Relaxed surfaces of WNi2P3 (P-6m2)

Miller indices refer to the conventional cell with roughly a = 3.4 Å, c = 8.0 Å. A slab's termination, or an adsorbate's site, needn't be the most stable one. Unless it was free, the lattice is the bulk crystal's, which may come from another functional.

A (10-13) slab (8 Ni, 12 P and 4 W atoms), relaxed in RPBE with the first 12 atoms held:
24
Lattice="3.4033 0 0 1.7016 11.9993 0 0 0 21.515" pbc="T T F"
P 3.403 1.552 9.362
P 1.702 5.796 9.629
W 1.702 3.312 9.828
Ni 1.702 11.257 9.768
Ni 3.403 7.367 9.888
P 1.702 8.95 10.16
P 3.403 11.379 11.355
P 3.403 3.625 11.622
W 3.403 1.14 11.82
Ni 3.403 9.085 11.76
Ni 1.702 5.195 11.881
P 3.403 6.778 12.153
P 1.701 3.619 7.309
P 3.404 7.78 7.54
Ni 1.702 1.298 7.949
W 3.403 5.316 8.005
Ni 1.702 9.352 7.984
P 3.403 11.059 7.965
Ni 1.702 7.107 13.501
P 1.702 1.564 13.725
W 3.403 11.139 13.651
Ni 3.403 3.276 13.798
P 1.702 9.427 13.777
P 1.701 4.794 14.207

A (10-13) slab (8 Ni, 12 P and 4 W atoms), relaxed in RPBE with the first 12 atoms held:
24
Lattice="3.4033 0 0 1.7016 11.9993 0 0 0 21.515" pbc="T T F"
P 1.701 3.619 6.059
P 3.404 7.78 6.29
Ni 1.702 1.298 6.699
Ni 1.702 9.352 6.734
P 3.403 11.059 6.715
W 3.403 5.316 6.755
P 3.403 1.552 8.112
P 1.702 5.796 8.379
Ni 1.702 11.257 8.518
W 1.702 3.312 8.578
Ni 3.403 7.367 8.638
P 1.702 8.95 8.91
P 3.403 11.35 10.019
P 3.403 3.578 10.358
Ni 3.403 8.984 10.536
W 3.403 1.142 10.603
Ni 1.701 5.124 10.615
P 3.403 6.727 10.907
Ni 1.701 7.063 12.244
W 3.403 11.118 12.33
P 1.702 1.54 12.486
P 1.702 9.399 12.476
Ni 3.403 3.263 12.552
P 1.701 4.775 12.952

A (10-13) slab (8 Ni, 12 P and 4 W atoms), relaxed in RPBE with the first 12 atoms held:
24
Lattice="3.4033 0 0 1.7016 11.9993 0 0 0 21.515" pbc="T T F"
P 1.701 4.794 6.058
P 1.702 1.564 6.54
Ni 3.403 3.276 6.467
P 1.702 9.427 6.488
W 3.403 11.139 6.614
Ni 1.702 7.107 6.764
P 3.403 6.778 8.112
W 3.403 1.14 8.445
Ni 1.702 5.195 8.385
Ni 3.403 9.085 8.505
P 3.403 3.625 8.643
P 3.403 11.379 8.91
P 1.702 9.026 10.074
W 1.702 3.388 10.444
Ni 3.404 7.489 10.398
P 1.702 5.853 10.556
Ni 1.701 11.272 10.581
P 3.404 1.617 10.877
W 3.404 5.363 12.206
Ni 1.702 1.326 12.29
Ni 1.702 9.352 12.273
P 3.403 11.084 12.328
P 3.404 7.802 12.739
P 1.702 3.683 12.945

A (10-13) slab with C added as an adsorbate (1 C, 16 Ni, 24 P and 8 W atoms), relaxed in RPBE with the first 24 atoms held:
49
Lattice="6.8065 0 0 1.7016 11.9993 0 0 0 21.515" pbc="T T F"
P 1.701 3.619 6.059
P 5.105 3.619 6.059
P 3.404 7.78 6.29
P 6.807 7.78 6.29
Ni 1.702 1.298 6.699
Ni 5.105 1.298 6.699
Ni 1.702 9.352 6.734
Ni 5.105 9.352 6.734
P 3.403 11.059 6.715
P 6.806 11.059 6.715
W 3.403 5.316 6.755
W 6.807 5.316 6.755
P 3.403 1.552 8.112
P 6.807 1.552 8.112
P 1.702 5.796 8.379
P 5.105 5.796 8.379
Ni 1.702 11.257 8.518
Ni 5.105 11.257 8.518
W 1.702 3.312 8.578
W 5.105 3.312 8.578
Ni 3.403 7.367 8.638
Ni 6.807 7.367 8.638
P 1.702 8.95 8.91
P 5.105 8.95 8.91
P 3.409 11.385 10.022
P 6.8 11.388 10.022
P 3.404 3.602 10.362
P 6.805 3.571 10.375
Ni 3.363 9.018 10.529
Ni 6.846 9.023 10.526
W 6.807 1.135 10.609
W 3.402 1.153 10.582
Ni 1.691 5.13 10.612
Ni 5.115 5.132 10.607
P 3.403 6.721 10.934
P 6.807 6.735 10.951
Ni 5.099 6.941 12.322
P 1.701 9.193 12.287
Ni 1.707 6.89 12.353
W 3.551 11.065 12.351
W 6.657 11.065 12.352
P 1.742 1.505 12.485
P 5.063 1.507 12.486
Ni 3.401 3.199 12.546
P 5.103 9.225 12.549
Ni 6.806 3.179 12.567
P 1.696 4.672 12.983
P 5.108 4.681 12.963
C 1.701 10.869 13.101

A (10-13) slab with O added as an adsorbate (16 Ni, 1 O, 24 P and 8 W atoms), relaxed in RPBE with the first 24 atoms held:
49
Lattice="6.8065 0 0 1.7016 11.9993 0 0 0 21.515" pbc="T T F"
P 1.701 3.619 6.059
P 5.105 3.619 6.059
P 3.404 7.78 6.29
P 6.807 7.78 6.29
Ni 1.702 1.298 6.699
Ni 5.105 1.298 6.699
Ni 1.702 9.352 6.734
Ni 5.105 9.352 6.734
P 3.403 11.059 6.715
P 6.806 11.059 6.715
W 3.403 5.316 6.755
W 6.807 5.316 6.755
P 3.403 1.552 8.112
P 6.807 1.552 8.112
P 1.702 5.796 8.379
P 5.105 5.796 8.379
Ni 1.702 11.257 8.518
Ni 5.105 11.257 8.518
W 1.702 3.312 8.578
W 5.105 3.312 8.578
Ni 3.403 7.367 8.638
Ni 6.807 7.367 8.638
P 1.702 8.95 8.91
P 5.105 8.95 8.91
P 3.405 11.312 10.032
P 6.806 11.367 10.005
P 3.401 3.57 10.367
P 6.809 3.563 10.363
Ni 6.803 9.016 10.48
W 3.377 1.118 10.6
W 6.833 1.119 10.6
Ni 1.687 5.122 10.601
Ni 5.121 5.118 10.611
Ni 3.406 9.016 10.657
P 3.405 6.695 10.855
P 6.808 6.768 10.965
Ni 1.766 7.018 12.262
Ni 5.044 7.019 12.264
W 6.809 11.067 12.303
P 1.7 1.562 12.429
P 1.631 9.327 12.402
P 5.176 9.331 12.408
P 5.108 1.502 12.483
Ni 3.427 3.227 12.552
Ni 6.783 3.252 12.556
W 3.401 11.101 12.7
P 1.727 4.74 12.931
P 5.081 4.763 12.957
O 3.4 11.089 14.426

A (10-13) slab with O added as an adsorbate (16 Ni, 1 O, 24 P and 8 W atoms), relaxed in RPBE with the first 24 atoms held:
49
Lattice="6.8065 0 0 1.7016 11.9993 0 0 0 21.515" pbc="T T F"
P 1.701 3.619 6.059
P 5.105 3.619 6.059
P 3.404 7.78 6.29
P 6.807 7.78 6.29
Ni 1.702 1.298 6.699
Ni 5.105 1.298 6.699
Ni 1.702 9.352 6.734
Ni 5.105 9.352 6.734
P 3.403 11.059 6.715
P 6.806 11.059 6.715
W 3.403 5.316 6.755
W 6.807 5.316 6.755
P 3.403 1.552 8.112
P 6.807 1.552 8.112
P 1.702 5.796 8.379
P 5.105 5.796 8.379
Ni 1.702 11.257 8.518
Ni 5.105 11.257 8.518
W 1.702 3.312 8.578
W 5.105 3.312 8.578
Ni 3.403 7.367 8.638
Ni 6.807 7.367 8.638
P 1.702 8.95 8.91
P 5.105 8.95 8.91
P 3.399 11.369 10.034
P 6.813 11.379 10.031
P 3.409 3.593 10.35
P 6.803 3.583 10.355
Ni 3.473 9.046 10.538
Ni 6.736 9.06 10.514
W 3.401 1.134 10.593
W 6.815 1.149 10.593
Ni 1.693 5.114 10.576
Ni 5.118 5.137 10.636
P 3.402 6.746 10.925
P 6.82 6.783 10.971
P 1.684 9.067 12.112
Ni 1.73 6.833 12.349
Ni 5.087 7.124 12.266
W 3.169 11.116 12.422
W 7.028 11.091 12.408
P 5.096 1.525 12.455
P 1.718 1.559 12.46
Ni 3.458 3.246 12.526
Ni 6.756 3.241 12.545
P 5.101 9.512 12.531
P 1.707 4.651 12.96
P 5.1 4.811 12.965
O 1.717 11.307 13.702

A (10-13) slab (16 Ni, 24 P and 8 W atoms), relaxed in RPBE with the first 24 atoms held:
48
Lattice="6.8065 0 0 1.7016 11.9993 0 0 0 21.515" pbc="T T F"
P 1.701 3.619 6.059
P 5.105 3.619 6.059
P 3.404 7.78 6.29
P 6.807 7.78 6.29
Ni 1.702 1.298 6.699
Ni 5.105 1.298 6.699
Ni 1.702 9.352 6.734
Ni 5.105 9.352 6.734
P 3.403 11.059 6.715
P 6.806 11.059 6.715
W 3.403 5.316 6.755
W 6.807 5.316 6.755
P 3.403 1.552 8.112
P 6.807 1.552 8.112
P 1.702 5.796 8.379
P 5.105 5.796 8.379
Ni 1.702 11.257 8.518
Ni 5.105 11.257 8.518
W 1.702 3.312 8.578
W 5.105 3.312 8.578
Ni 3.403 7.367 8.638
Ni 6.807 7.367 8.638
P 1.702 8.95 8.91
P 5.105 8.95 8.91
P 3.4 11.347 10.012
P 6.81 11.352 10.012
P 3.405 3.57 10.362
P 6.805 3.574 10.358
Ni 3.465 8.971 10.547
Ni 6.743 8.98 10.541
W 3.401 1.135 10.613
W 6.81 1.139 10.597
Ni 1.697 5.117 10.612
Ni 5.11 5.124 10.634
P 3.403 6.713 10.896
P 6.809 6.728 10.913
Ni 5.096 7.115 12.223
Ni 1.713 6.998 12.266
W 3.229 11.105 12.319
W 6.982 11.103 12.318
P 5.105 9.49 12.425
P 1.685 1.521 12.497
P 5.123 1.515 12.494
Ni 3.417 3.263 12.559
Ni 6.796 3.266 12.559
P 1.703 9.273 12.561
P 1.709 4.752 12.958
P 5.1 4.793 12.962
